Relaxed crystal structures

Mn2CoNi4Cu (I4/mmm), relaxed in r2SCAN:
{"group": "I4/mmm", "cell": {"a": 5.157, "c": 6.87}, "sites": [["Co", "2a", 0, 0, 0], ["Cu", "2b", 0, 0, 0.5], ["Mn", "4c", 0, 0.5, 0], ["Ni", "8f", 0.25, 0.25, 0.25]]}
